Relaxed crystal structures

PbSb4S7 (P-3m1), relaxed in HSE06+D3:
{"group": "P-3m1", "cell": {"a": 3.881, "c": 21.453}, "sites": [["Pb", "1a", 0, 0, 0], ["Sb", "2d", "1/3", "2/3", 0.1676], ["Sb", "2d", "1/3", "2/3", 0.4177], ["S", "1b", 0, 0, 0.5], ["S", "2c", 0, 0, 0.2317], ["S", "2d", "1/3", "2/3", 0.6474], ["S", "2d", "1/3", "2/3", 0.9148]]}

Sb4SiS7 (P-3m1), relaxed in HSE06+D3:
{"group": "P-3m1", "cell": {"a": 3.8, "c": 21.042}, "sites": [["Si", "1a", 0, 0, 0], ["Sb", "2d", "1/3", "2/3", 0.1533], ["Sb", "2d", "1/3", "2/3", 0.4144], ["S", "1b", 0, 0, 0.5], ["S", "2c", 0, 0, 0.2216], ["S", "2d", "1/3", "2/3", 0.6539], ["S", "2d", "1/3", "2/3", 0.9341]]}

GeAs4S7 (P-3m1), relaxed in HSE06+D3:
{"group": "P-3m1", "cell": {"a": 3.589, "c": 20.639}, "sites": [["Ge", "1a", 0, 0, 0], ["As", "2d", "1/3", "2/3", 0.1581], ["As", "2d", "1/3", "2/3", 0.4199], ["S", "1b", 0, 0, 0.5], ["S", "2c", 0, 0, 0.2216], ["S", "2d", "1/3", "2/3", 0.6444], ["S", "2d", "1/3", "2/3", 0.9231]]}

GeP4S7 (P-3m1), relaxed in HSE06+D3:
{"group": "P-3m1", "cell": {"a": 3.428, "c": 20.261}, "sites": [["Ge", "1a", 0, 0, 0], ["P", "2d", "1/3", "2/3", 0.1591], ["P", "2d", "1/3", "2/3", 0.424], ["S", "1b", 0, 0, 0.5], ["S", "2c", 0, 0, 0.2201], ["S", "2d", "1/3", "2/3", 0.6389], ["S", "2d", "1/3", "2/3", 0.9173]]}

GeSb4S7 (P-3m1), relaxed in r2SCAN+rVV10:
{"group": "P-3m1", "cell": {"a": 3.877, "c": 21.718}, "sites": [["Ge", "1a", 0, 0, 0], ["Sb", "2d", "1/3", "2/3", 0.1544], ["Sb", "2d", "1/3", "2/3", 0.4164], ["S", "1b", 0, 0, 0.5], ["S", "2c", 0, 0, 0.22], ["S", "2d", "1/3", "2/3", 0.6496], ["S", "2d", "1/3", "2/3", 0.9299]]}

SnAs4S7 (P-3m1), relaxed in HSE06+D3:
{"group": "P-3m1", "cell": {"a": 3.616, "c": 21.01}, "sites": [["Sn", "1a", 0, 0, 0], ["As", "2d", "1/3", "2/3", 0.1669], ["As", "2d", "1/3", "2/3", 0.4218], ["S", "1b", 0, 0, 0.5], ["S", "2c", 0, 0, 0.2283], ["S", "2d", "1/3", "2/3", 0.6409], ["S", "2d", "1/3", "2/3", 0.9118]]}

SiAs4S7 (P-3m1), relaxed in HSE06+D3:
{"group": "P-3m1", "cell": {"a": 3.561, "c": 20.494}, "sites": [["Si", "1a", 0, 0, 0], ["As", "2d", "1/3", "2/3", 0.1537], ["As", "2d", "1/3", "2/3", 0.419], ["S", "1b", 0, 0, 0.5], ["S", "2c", 0, 0, 0.2187], ["S", "2d", "1/3", "2/3", 0.6464], ["S", "2d", "1/3", "2/3", 0.9304]]}
